Relaxed surfaces of CsAuHg2Si2Te6 (P2/c)

Miller indices refer to the conventional cell with roughly a = 8.8 Å, b = 11.1 Å, c = 9.3 Å, beta = 107.9°. A slab's termination, or an adsorbate's site, needn't be the most stable one. Unless it was free, the lattice is the bulk crystal's, which may come from another functional.

A (12-2) slab (8 Au, 8 Cs, 16 Hg, 16 Si and 48 Te atoms), relaxed in r2SCAN+rVV10 with the first 48 atoms held:
96
Lattice="14.473 0 0 -2.495 16.926 0 0 0 32.2188" pbc="T T F"
Cs 2.478 8.479 12.692
Hg 0.63 12.242 12.692
Te 5.68 15.328 12.828
Te -1.508 15.27 12.853
Si 8.122 15.838 13.008
Si 0.962 15.85 13.072
Te 6.095 10.215 13.239
Au 6.071 12.799 13.185
Te -1.119 10.283 13.273
Te 2.516 2.824 13.513
Te 9.68 2.813 13.453
Hg 9.174 12.435 13.769
Hg -1.422 13.582 14.945
Te 7.732 6.267 15.201
Te 0.568 6.278 15.26
Te 8.871 15.734 15.44
Au 1.682 13.218 15.528
Te 1.657 15.802 15.474
Si 6.79 10.167 15.641
Si -0.369 10.178 15.705
Te 2.073 10.689 15.885
Te 9.261 10.746 15.86
Cs 7.77 0.612 16.021
Hg 7.123 13.774 16.021
Cs 0.748 0.644 16.198
Hg 13.372 4.407 16.198
Te 3.949 7.493 16.334
Te 11.235 7.435 16.359
Si 6.391 8.003 16.514
Si -0.768 8.015 16.577
Te 4.365 2.38 16.745
Au 4.341 4.963 16.69
Te 11.624 2.448 16.779
Te -1.71 11.915 17.018
Te 5.454 11.904 16.958
Hg 7.444 4.6 17.274
Hg 11.321 5.746 18.45
Te 3.507 15.358 18.706
Te 10.816 15.368 18.766
Te 7.141 7.898 18.946
Au -0.049 5.383 19.034
Te -0.073 7.966 18.979
Si 5.06 2.332 19.147
Si 12.374 2.343 19.21
Te 0.342 2.854 19.39
Te 7.53 2.911 19.366
Hg 5.392 5.939 19.526
Cs 3.544 9.703 19.526
Te -0.492 4.092 8.273
Te 7.354 4.107 8.45
Te 10.354 6.493 8.664
Te 3.639 5.715 9.108
Si 6.151 6.478 9.139
Cs 4.623 16.481 9.3
Hg 5.117 2.867 9.355
Au 9.97 3.983 9.521
Si 12.145 5.107 9.626
Te 2.984 1.117 9.8
Te 10.536 1.373 9.753
Hg 0.112 2.506 10.378
Hg 3.304 4.543 11.529
Te 13.206 6.165 11.693
Te 6.359 6.659 11.718
Te 2.248 14.138 11.678
Te 9.51 14.143 11.726
Si 3.783 1.075 12.213
Si 11.072 1.106 12.177
Au 6.157 4.13 12.174
Te 6.232 1.557 12.44
Cs 9.804 8.187 12.433
Te 13.5 1.712 12.763
Hg 11.817 4.372 13.07
Hg 8.678 13.81 19.148
Te 6.995 16.469 19.455
Cs 10.691 9.995 19.786
Te -0.21 16.625 19.779
Si 11.918 0.15 20.042
Si 4.734 0.18 20.006
Au -0.134 14.051 20.045
Te 3.774 4.044 20.541
Te 10.985 4.038 20.493
Te -0.337 11.523 20.5
Te 7.289 12.016 20.525
Hg 2.718 13.639 20.689
Hg 5.91 15.675 21.841
Te 5.533 0.138 22.419
Te 9.959 16.808 22.466
Si 8.351 13.074 22.593
Au 10.526 14.199 22.697
Cs 1.4 1.7 22.919
Hg 0.905 15.314 22.864
Si -0.129 11.703 23.08
Te 2.383 12.467 23.111
Te 10.141 11.688 23.554
Te -1.332 14.075 23.769
Te 6.514 14.09 23.946

A (12-2) slab (12 Au, 12 Cs, 24 Hg, 24 Si and 72 Te atoms), relaxed in r2SCAN+rVV10 with the first 48 atoms held:
144
Lattice="14.473 0 0 -2.495 16.926 0 0 0 39.2296" pbc="T T F"
Cs 0.748 0.644 16.198
Hg 13.372 4.407 16.198
Te 3.949 7.493 16.334
Te 11.235 7.435 16.359
Si 6.391 8.003 16.514
Si -0.768 8.015 16.577
Te 4.365 2.38 16.745
Au 4.341 4.963 16.69
Te 11.624 2.448 16.779
Te -1.71 11.915 17.018
Te 5.454 11.904 16.958
Hg 7.444 4.6 17.274
Hg 11.321 5.746 18.45
Te 3.507 15.358 18.706
Te 10.816 15.368 18.766
Te 7.141 7.898 18.946
Au -0.049 5.383 19.034
Te -0.073 7.966 18.979
Si 5.06 2.332 19.147
Si 12.374 2.343 19.21
Te 0.342 2.854 19.39
Te 7.53 2.911 19.366
Hg 5.392 5.939 19.526
Cs 3.544 9.703 19.526
Cs 10.995 9.734 19.703
Hg 9.147 13.498 19.703
Te -0.276 16.583 19.839
Te 7.009 16.526 19.864
Si 4.661 0.168 20.019
Si 11.975 0.179 20.083
Au 0.115 14.054 20.196
Te 0.139 11.471 20.25
Te 7.399 11.539 20.284
Te 3.724 4.069 20.464
Te 11.033 4.079 20.523
Hg 3.218 13.691 20.78
Hg 7.096 14.837 21.955
Te 1.776 7.522 22.211
Te 9.085 7.533 22.271
Te 5.41 0.063 22.451
Te 12.67 0.131 22.485
Au 10.199 14.474 22.539
Si 0.834 11.422 22.652
Si 8.148 11.434 22.716
Te 10.59 11.944 22.896
Te 3.305 12.002 22.871
Cs 1.814 1.867 23.032
Hg 1.167 15.03 23.032
Te 7.348 4.324 8.312
Te 10.475 6.667 8.719
Te -0.551 4.004 8.775
Te 3.735 5.937 9.037
Si 6.242 6.585 9.188
Hg 5.549 2.638 9.381
Te 3.484 0.852 9.453
Au 9.79 4.218 9.573
Cs 4.728 15.839 9.793
Si 12.005 5.135 9.887
Te 9.998 1.587 9.996
Hg -0.264 2.782 11.166
Hg 3.604 4.399 11.245
Te 1.637 14.109 11.256
Te 8.854 14.515 11.52
Te 6.551 6.383 11.745
Si 3.553 0.898 11.957
Te 12.905 6.027 12.101
Au 6.25 3.825 12.176
Cs 9.723 8.459 12.287
Si 10.333 1.287 12.44
Cs 2.787 8.032 12.522
Te 5.914 1.292 12.706
Hg 0.556 12.156 12.731
Te 2.099 2.759 12.939
Te -1.942 15.275 12.908
Si 0.552 15.721 12.877
Te 12.713 1.667 13.205
Te 6.027 9.994 13.16
Si 7.565 15.947 13.16
Hg 11.013 4.604 13.302
Te -1.095 10.091 13.252
Au 5.783 12.566 13.269
Hg 8.755 12.632 13.469
Te 5.218 15.075 13.453
Te 8.884 3.037 13.685
Hg -1.685 13.578 14.939
Te 7.738 6.286 15.211
Te 1.5 15.717 15.203
Te 0.578 6.292 15.277
Au 1.643 13.145 15.333
Te 8.774 15.818 15.43
Te 9.195 10.896 15.528
Si 6.752 10.166 15.567
Si -0.396 10.162 15.683
Te 2.065 10.63 15.738
Hg 7.15 13.847 16.248
Cs 7.752 0.588 16.282
Cs 9.283 1.923 22.948
Hg 7.39 5.59 22.981
Te 12.474 8.807 23.491
Si 0.463 9.275 23.546
Te 5.345 8.541 23.702
Si 7.787 9.271 23.662
Te 5.765 3.619 23.8
Au 12.897 6.292 23.897
Te 13.039 3.72 24.026
Te -0.512 13.145 23.953
Te 6.801 13.151 24.019
Hg 1.751 5.859 24.291
Te 5.655 16.4 25.545
Te 9.321 4.362 25.777
Hg 5.784 6.805 25.761
Hg 3.527 14.833 25.928
Te 4.322 0.844 26.025
Au 8.756 6.871 25.961
Te 1.162 9.346 25.978
Si 6.974 3.49 26.07
Te 8.512 9.443 26.07
Te 2.009 4.162 26.321
Te -2.033 16.678 26.291
Si -0.485 3.716 26.352
Te 11.121 1.219 26.524
Hg -0.49 7.281 26.499
Cs 11.752 11.405 26.708
Si 6.701 1.224 26.79
Cs 4.816 10.978 26.942
Te 1.634 13.41 27.128
Au 8.289 15.612 27.053
Si 13.481 1.613 27.273
Te 7.988 13.054 27.484
Te 5.686 4.922 27.709
Te 12.902 5.328 27.974
Hg 10.936 15.038 27.984
Hg 0.33 16.655 28.064
Te 7.037 0.924 29.234
Si 2.534 14.302 29.343
Cs 9.811 3.598 29.437
Au 4.749 15.219 29.656
Te 13.55 1.659 29.777
Hg 8.99 16.799 29.849
Si 8.298 12.852 30.042
Te 10.804 13.5 30.192
Te 4.064 12.77 30.511
Te 0.617 15.433 30.455
Te 7.191 15.113 30.918

A (122) slab (8 Au, 8 Cs, 16 Hg, 16 Si and 48 Te atoms), relaxed in r2SCAN+rVV10 with the first 46 atoms held:
96
Lattice="14.473 0 0 -5.0564 20.1095 0 0 0 30.7285" pbc="T T F"
Cs 6.522 4.123 12.488
Te 1.268 7.457 12.744
Te 8.432 7.491 12.794
Si 3.94 13.029 12.829
Au 4.659 9.43 12.903
Si 11.099 13.066 12.882
Hg 1.556 10.098 13.068
Te 1.47 12.766 13.39
Te 8.658 12.825 13.367
Te 3.59 16.959 13.615
Te -3.67 16.934 13.687
Te 2.905 3.259 14.091
Te 10.119 3.234 14.163
Te 5.051 7.369 14.411
Te 12.239 7.427 14.388
Hg -2.321 10.096 14.71
Si 2.609 7.128 14.896
Si 9.768 7.164 14.949
Au 9.049 10.763 14.875
Te -2.033 12.736 15.034
Te 5.276 12.703 14.984
Hg 8.37 1.425 15.112
Cs 7.186 16.071 15.29
Cs -0.265 16.171 15.439
Hg 3.608 10.708 15.616
Te 1.645 19.54 15.745
Te 8.954 19.506 15.694
Si 2.21 4.969 15.779
Si 9.369 5.005 15.833
Au 2.929 1.37 15.853
Hg -0.174 2.037 16.018
Te -0.261 4.706 16.34
Te 6.927 4.764 16.318
Te 1.859 8.899 16.566
Te 9.073 8.874 16.638
Te 10.591 15.308 17.041
Te 3.332 15.283 17.113
Te 5.452 19.476 17.339
Te -1.736 19.417 17.361
Hg 10.422 2.035 17.661
Au 7.319 2.703 17.826
Si -4.178 19.177 17.846
Te 3.546 4.642 17.934
Si 2.981 19.213 17.9
Te 10.71 4.676 17.984
Cs 5.456 8.01 18.24
Te 8.306 19.166 8.221
Te -0.001 19.133 8.609
Hg -2.386 17.919 9.498
Hg 2.391 17.88 9.515
Cs 8.025 12.381 9.618
Te 10.326 15.736 9.702
Te 2.907 15.216 9.8
Au 7.877 17.16 9.975
Si 6.7 19.24 10.046
Te 4.29 19.92 10.032
Si 4.696 1.162 10.161
Te 2.117 0.773 10.373
Te -2.726 11.323 11.141
Te 4.531 11.306 11.099
Te -0.53 15.311 11.421
Te 6.81 15.353 11.564
Si 4.301 15.238 11.881
Si -2.988 15.246 11.988
Hg -0.159 17.903 12.036
Au -3.228 18.949 12.096
Hg 9.985 9.604 12.228
Te 12.604 0.046 12.263
Cs -0.51 3.733 12.332
Te 5.702 0.3 12.4
Hg 5.203 18.94 12.871
Hg 1.719 13.303 17.858
Te 6.276 11.833 18.329
Cs -1.985 8.4 18.396
Hg 1.993 2.529 18.5
Te -0.626 12.087 18.466
Au 10.149 13.293 18.633
Hg 7.081 14.34 18.692
Si 9.909 16.997 18.741
Si 2.621 17.005 18.847
Te 0.111 16.889 19.164
Te 7.452 16.932 19.307
Te 0.231 0.81 19.588
Te 7.447 0.826 19.629
Te 9.861 11.36 20.355
Si 7.282 10.971 20.567
Te 2.632 12.323 20.696
Si 0.222 13.002 20.682
Au -0.955 15.082 20.754
Te 4.015 17.027 20.928
Te -3.404 16.506 21.027
Cs -1.103 19.861 21.11
Hg 9.307 14.323 21.23
Hg 4.53 14.363 21.213
Te 6.923 13.109 22.12
Te -1.384 13.076 22.508

A (122) slab (12 Au, 12 Cs, 24 Hg, 24 Si and 72 Te atoms), relaxed in r2SCAN+rVV10 with the first 48 atoms held:
144
Lattice="14.473 0 0 -5.0564 20.1095 0 0 0 36.6293" pbc="T T F"
Cs -0.265 16.171 15.439
Hg 3.608 10.708 15.616
Te 1.645 19.54 15.745
Te 8.954 19.506 15.694
Si 2.21 4.969 15.779
Si 9.369 5.005 15.833
Au 2.929 1.37 15.853
Hg -0.174 2.037 16.018
Te -0.261 4.706 16.34
Te 6.927 4.764 16.318
Te 1.859 8.899 16.566
Te 9.073 8.874 16.638
Te 10.591 15.308 17.041
Te 3.332 15.283 17.113
Te 5.452 19.476 17.339
Te -1.736 19.417 17.361
Hg 10.422 2.035 17.661
Au 7.319 2.703 17.826
Si -4.178 19.177 17.846
Te 3.546 4.642 17.934
Si 2.981 19.213 17.9
Te 10.71 4.676 17.984
Hg 1.583 13.474 18.063
Cs 5.456 8.01 18.24
Cs -1.995 8.111 18.389
Hg 1.877 2.648 18.567
Te 7.224 11.445 18.645
Te -0.085 11.479 18.695
Si 9.896 17.018 18.73
Au 10.615 13.418 18.804
Si 2.582 17.054 18.783
Hg 7.512 14.086 18.969
Te 0.14 16.813 19.268
Te 7.426 16.755 19.29
Te 0.129 0.838 19.516
Te 7.343 0.813 19.588
Te 8.861 7.248 19.992
Te 1.602 7.223 20.064
Te 3.721 11.415 20.289
Te 11.007 11.357 20.312
Hg 3.635 14.084 20.611
Si 8.565 11.116 20.797
Au 0.532 14.752 20.776
Si 1.251 11.153 20.85
Te -3.241 16.691 20.885
Te 3.923 16.725 20.935
Hg -0.147 5.413 21.013
Cs -1.331 20.059 21.191
Te 0.144 18.816 8.429
Hg 2.384 17.298 9.238
Te 4.212 19.489 9.306
Hg -2.255 17.74 9.364
Te 8.412 19.793 9.377
Cs 8.027 12.322 9.565
Te 2.861 14.68 9.583
Te 10.194 15.855 9.704
Si 5.105 0.93 9.872
Te 2.53 0.754 10.198
Au 7.857 17.335 10.309
Si 6.352 19.16 10.589
Te 4.602 11.206 10.918
Te 11.572 11.385 11.058
Te -0.631 15.201 11.42
Te 6.663 15.273 11.423
Si 4.149 15.053 11.707
Si -3.094 15.317 11.953
Hg -0.183 17.772 12.004
Au -3.005 18.986 11.953
Hg 3.313 19.108 12.073
Te 5.777 0.181 12.322
Cs -0.546 2.261 12.289
Hg 9.911 9.613 12.254
Cs 6.274 4.164 12.511
Au 4.715 9.364 12.737
Si 3.99 12.889 12.677
Te 1.273 7.263 12.76
Te 8.554 7.353 12.777
Si 10.947 13.139 12.791
Hg 1.662 9.917 12.877
Te 6.013 19.816 12.949
Te 1.552 12.561 13.32
Te 8.544 12.846 13.416
Te 3.122 16.616 13.366
Te -3.714 17.093 13.606
Te 2.829 3.251 14.047
Te 10.05 3.277 14.085
Te 5.068 7.421 14.406
Te 12.293 7.487 14.459
Hg -2.366 10.153 14.692
Te -2.048 12.808 14.837
Si 2.62 7.127 14.896
Au 9.016 10.782 14.897
Te 5.313 12.63 14.86
Si 9.82 7.162 14.969
Hg 8.382 1.404 15.065
Cs 6.904 16.307 15.126
Cs 5.973 19.923 21.503
Hg 9.552 14.717 21.564
Au 8.917 5.339 21.732
Si 0.841 8.994 21.734
Si 8.113 8.959 21.66
Te 5.508 3.314 21.792
Te 12.621 3.491 21.77
Hg 5.827 5.968 21.937
Te 5.641 8.634 22.171
Te -1.607 8.7 22.223
Te 7.884 12.844 22.544
Te 0.631 12.87 22.583
Te 2.118 19.137 23.024
Te 9.39 3.275 23.213
Te 1.909 3.56 23.31
Te -4.718 19.615 23.263
Te 6.864 16.415 23.68
Si 6.987 2.982 23.839
Hg 1.799 6.204 23.752
Au -1.254 6.757 23.893
Te 9.379 8.768 23.853
Te 2.188 8.858 23.87
Si -0.53 3.232 23.952
Cs -2.813 11.957 24.119
Cs 4.007 13.86 24.34
Te -2.316 15.94 24.307
Hg 8.022 6.508 24.375
Hg 9.564 17.123 24.556
Hg -1.412 18.459 24.625
Si 6.555 0.804 24.677
Au 1.409 17.244 24.676
Si 13.785 1.068 24.923
Te 11.271 0.848 25.207
Te 4.091 0.921 25.21
Te 6.362 4.737 25.571
Te -1.141 4.916 25.711
Si 6.525 17.071 26.041
Au 5.02 18.895 26.321
Te 0.931 15.368 26.431
Si -1.644 15.191 26.757
Te 7.739 0.266 26.925
Te 0.6 1.441 27.047
Cs 9.907 3.8 27.065
Te 4.465 16.438 27.252
Te 8.665 16.741 27.324
Hg 0.66 18.491 27.265
Hg -3.98 18.933 27.391
Te -1.74 17.415 28.2

A (12-3) slab (8 Au, 8 Cs, 16 Hg, 16 Si and 48 Te atoms), relaxed in r2SCAN+rVV10 with the first 48 atoms held:
96
Lattice="15.364 0 0 1.3025 20.6945 0 0 0 31.4599" pbc="T T F"
Te 5.04 15.582 13.197
Hg 5.683 8.566 13.264
Hg 15.816 16.214 13.316
Au 3.344 17.531 13.257
Si 3.234 13.864 13.41
Te 1.994 19.714 13.55
Cs 2.931 2.393 13.636
Te 15.193 7.191 13.592
Te 7.47 18.379 13.771
Te 5.364 5.972 13.897
Si 4.206 11.802 14.048
Te 2.402 10.012 14.219
Te 14.327 11.794 14.54
Si 12.523 10.004 14.711
Te 11.365 15.834 14.862
Te 9.259 3.427 14.988
Cs 13.798 19.414 15.123
Te 14.735 2.092 15.21
Te 1.536 14.615 15.168
Si 13.495 7.942 15.349
Hg 0.913 5.593 15.444
Au 13.385 4.276 15.502
Hg 11.046 13.24 15.495
Te 11.689 6.225 15.562
Te 8.4 7.96 15.898
Hg 9.043 0.945 15.965
Hg 3.812 8.592 16.016
Au 6.705 9.909 15.958
Si 6.595 6.243 16.111
Te 5.355 12.093 16.25
Cs 7.594 15.466 16.337
Te 4.492 20.264 16.292
Te 10.83 10.758 16.472
Te 10.027 19.045 16.598
Si 7.566 4.181 16.749
Te 5.763 2.391 16.92
Te 2.323 4.173 17.241
Si 0.52 2.383 17.412
Te 14.725 8.213 17.563
Te 13.922 16.5 17.689
Cs 1.794 11.792 17.824
Te 4.897 6.994 17.868
Te 4.034 15.165 17.91
Si 1.491 0.321 18.05
Hg 5.576 18.666 18.144
Hg 14.407 5.619 18.196
Au 2.684 17.349 18.203
Te 16.352 19.298 18.263
Te 7.196 1.209 8.106
Te 3.348 18.513 9.609
Te 3.242 1.329 9.812
Cs 6.014 14.175 9.82
Hg 9.929 20.468 9.828
Te 7.692 17.762 9.883
Si 5.663 1.1 10.086
Au 5.791 19.666 10.233
Hg 2.713 16.121 10.636
Te 11.915 14.966 10.928
Te 2.171 13.504 11.149
Si 1.259 19.692 11.051
Te 15.016 17.636 11.178
Te 11.133 19.177 11.813
Te 6.701 2.461 11.982
Si 9.114 17.649 11.984
Te 5.838 11.033 12.239
Cs 9.279 6.403 12.501
Te 11.514 9.629 12.455
Si 10.126 15.55 12.611
Hg 12.952 13.235 12.705
Au 10.11 11.793 12.759
Te 8.407 13.738 12.903
Hg 6.736 0.223 13.372
Hg 13.354 13.962 18.087
Te 11.683 0.447 18.557
Au 9.98 2.392 18.701
Hg 7.137 0.95 18.755
Si 11.266 19.329 18.849
Te 8.575 4.556 19.005
Cs 10.811 7.783 18.959
Te 14.251 3.152 19.221
Te 13.388 11.724 19.478
Si 12.278 17.231 19.476
Te 10.259 15.702 19.647
Te 2.555 0.681 20.311
Te 6.376 17.244 20.282
Si 4.769 15.187 20.409
Te 9.477 19.913 20.532
Hg 3.315 18.759 20.824
Au 15.601 15.214 21.227
Si 14.427 13.085 21.374
Cs 14.075 0.01 21.639
Te 1.483 12.856 21.648
Hg 11.463 14.412 21.632
Te 13.7 17.118 21.577
Te 2.68 16.366 21.851
Te 12.894 12.976 23.354

A (12-3) slab (12 Au, 12 Cs, 24 Hg, 24 Si and 72 Te atoms), relaxed in r2SCAN+rVV10 with the first 48 atoms held:
144
Lattice="15.364 0 0 1.3025 20.6945 0 0 0 36.8615" pbc="T T F"
Te 8.4 7.96 15.898
Hg 9.043 0.945 15.965
Hg 3.812 8.592 16.016
Au 6.705 9.909 15.958
Si 6.595 6.243 16.111
Te 5.355 12.093 16.25
Cs 7.594 15.466 16.337
Te 4.492 20.264 16.292
Te 10.83 10.758 16.472
Te 10.027 19.045 16.598
Si 7.566 4.181 16.749
Te 5.763 2.391 16.92
Te 2.323 4.173 17.241
Si 0.52 2.383 17.412
Te 14.725 8.213 17.563
Te 13.922 16.5 17.689
Cs 1.794 11.792 17.824
Te 4.897 6.994 17.868
Te 4.034 15.165 17.91
Si 1.491 0.321 18.05
Hg 5.576 18.666 18.144
Hg 14.407 5.619 18.196
Au 2.684 17.349 18.203
Te 16.352 19.298 18.263
Te 11.761 0.339 18.598
Hg 7.173 0.971 18.717
Au 10.065 2.288 18.658
Hg 13.706 14.018 18.665
Si 11.257 19.316 18.811
Te 8.715 4.472 18.951
Cs 10.954 7.844 19.038
Te 7.852 12.643 18.993
Te 14.191 3.137 19.173
Te 13.388 11.424 19.299
Si 12.229 17.254 19.449
Te 10.426 15.464 19.621
Te 6.986 17.246 19.941
Si 5.183 15.456 20.113
Te 2.721 0.592 20.264
Te 1.919 8.879 20.389
Cs 5.155 4.171 20.524
Te 7.394 7.544 20.611
Te 9.559 20.067 20.569
Hg 8.936 11.044 20.845
Si 6.154 13.394 20.751
Au 6.044 9.728 20.904
Hg 3.705 18.692 20.897
Te 4.348 11.677 20.964
Te 7.55 1.126 8.329
Te 3.58 18.508 9.447
Te 3.454 1.462 9.685
Cs 6.263 14.175 9.954
Si 5.834 1.142 10.16
Te 7.748 17.824 10.168
Au 5.883 19.769 10.247
Hg 10.072 20.382 10.211
Hg 3.07 16.191 10.685
Si 1.637 19.864 10.758
Te 15.227 17.982 11.041
Te 2.301 13.614 11.078
Te 11.756 15.21 11.062
Te 6.81 2.4 12.145
Te 5.59 11.048 12.193
Te 11.537 9.585 12.405
Si 8.906 17.672 12.406
Cs 9.372 6.376 12.511
Te 10.891 19.287 12.498
Au 10.133 11.74 12.719
Hg 12.773 13.316 12.688
Si 9.994 15.575 12.836
Te 8.41 13.637 13.037
Hg 16.193 16.522 13.075
Te 2.517 19.914 13.196
Au 3.679 17.612 13.33
Hg 5.749 8.656 13.378
Si 3.157 13.826 13.441
Te 5.094 15.436 13.42
Hg 6.52 0.194 13.583
Cs 3.067 2.57 13.555
Te 15.173 7.232 13.588
Te 5.51 5.996 13.82
Si 4.083 11.772 14.11
Te 7.137 18.385 14.122
Te 2.28 9.996 14.336
Te 14.217 11.886 14.477
Si 12.51 10.008 14.673
Cs 14.199 19.369 14.9
Te 9.229 3.438 14.977
Te 1.364 14.678 15.01
Te 11.259 15.911 15.043
Te 14.81 2.105 15.162
Si 13.499 7.958 15.347
Au 13.406 4.253 15.528
Hg 0.885 5.62 15.45
Te 11.711 6.208 15.62
Hg 11.147 13.292 15.652
Hg 1.602 6.345 21.21
Te 1.037 13.429 21.241
Au 14.707 15.383 21.334
Hg 11.863 14.017 21.411
Si 14.614 11.679 21.515
Te 13.303 17.531 21.699
Te 1.49 3.726 21.818
Te 11.385 4.958 21.851
Te 3.519 16.199 21.885
Cs 13.914 0.268 21.962
Si 15.603 9.629 22.189
Te 13.896 7.751 22.384
Te 10.469 9.64 22.525
Te 5.611 1.252 22.739
Si 8.666 7.865 22.751
Te 7.239 13.64 23.041
Te 12.94 12.404 23.273
Cs 9.682 17.066 23.307
Hg 6.229 19.443 23.278
Te 7.655 4.201 23.441
Si 9.592 5.811 23.42
Au 9.07 2.024 23.531
Hg 7 10.981 23.484
Te 11.534 20.417 23.666
Hg 11.92 3.115 23.786
Te 4.339 6 23.824
Si 2.755 4.062 24.026
Au 2.615 7.897 24.142
Hg 15.34 6.32 24.173
Te 1.857 0.35 24.363
Cs 3.377 13.261 24.351
Si 3.843 1.965 24.455
Te 1.211 10.052 24.456
Te 7.159 8.588 24.669
Te 5.939 17.236 24.716
Te 12.886 1.655 25.82
Te 0.992 4.427 25.799
Te 10.447 6.023 25.783
Si 12.414 20.467 26.104
Hg 9.679 3.446 26.177
Au 8.168 20.562 26.614
Te 5.001 1.812 26.693
Si 6.915 18.495 26.702
Hg 3.979 19.949 26.65
Cs 6.486 5.462 26.908
Te 9.294 18.174 27.176
Te 9.169 1.129 27.414
Te 5.198 18.511 28.533
